Crystal record: BaRa2In3Si3H3 (R3)

BaRa2In3Si3H3 was built from RaAlSiH (P3m1; itself a constructed crystal) by replacing 33.3% of the Ra by Ba in an ordered pattern, then replacing Al by In.

How was it computed?
We optimised the atoms and lattice with plane-wave r2SCAN in VASP, keeping the symmetry. We then ran the hybrid HSE06 (VASP) on the result. For comparison we relaxed it with PBEsol (VASP).

Computing times, on virtual CPUs of a shared Intel Xeon server
Method | k-points | One run
r2SCAN (VASP) | 4×4×4 | 4 min on 2 CPUs
PBEsol (VASP) | 4×4×4 | 3.9 min on 1 CPU
LAK (VASP) | 4×4×4 | 12 min on 1 CPU
rMS-RPBEl (VASP) | 4×4×4 | 3.5 min on 2 CPUs
revPBE0 (VASP) | 2×2×2 | 2.5 min on 4 CPUs
HSE06 (VASP) | 2×2×2 | 2.5 min on 4 CPUs
One run is the wall time to compute the 12-atom cell from scratch, at fixed geometry with those k-points, plus any analysis of its bands, orbitals and charges, which differs between methods.

Spin-orbit coupling is left out of the properties listed below, though the crystal holds Ra.

Where are the atoms?
{"space_group": "R3 (No. 146, hexagonal axes)", "abc_angstrom": [7.847, 7.847, 16.468], "angles": [90, 90, 120], "sites": [["H", "9b", 0.0008, 0.3266, 0.0412], ["In", "9b", 0.0003, 0.331, 0.1602], ["Si", "9b", 0.6651, 0.0011, 0.1921], ["Ba", "3a", 0, 0, 0.0035], ["Ra", "3a", 0, 0, 0.3368], ["Ra", "3a", 0, 0, 0.6706]]}

What does the calculation predict?
Band gap (eV): r2SCAN gives 0.83, HSE06 gives 1.03, PBEsol gives 0.60
Formation energy (eV/atom): r2SCAN gives −0.416, PBEsol gives −0.344
Volume per atom (Å³): r2SCAN gives 24.40, PBEsol gives 23.29
Bulk modulus (GPa): r2SCAN gives 44, PBEsol gives 45
Harmonic-mean electron mass (m_e): r2SCAN gives 0.306, PBEsol gives 0.270

In r2SCAN the gap is indirect; the valence edge is mainly Si p and In p. revPBE0 typically makes a semiconductor's gap 0.6 eV too wide. The hybrid revPBE0 in the program VASP disagrees on the band gap, giving 1.68 eV.

What is known of its stability?
At 0 K, PBEsol finds no imaginary vibration at the zone centre.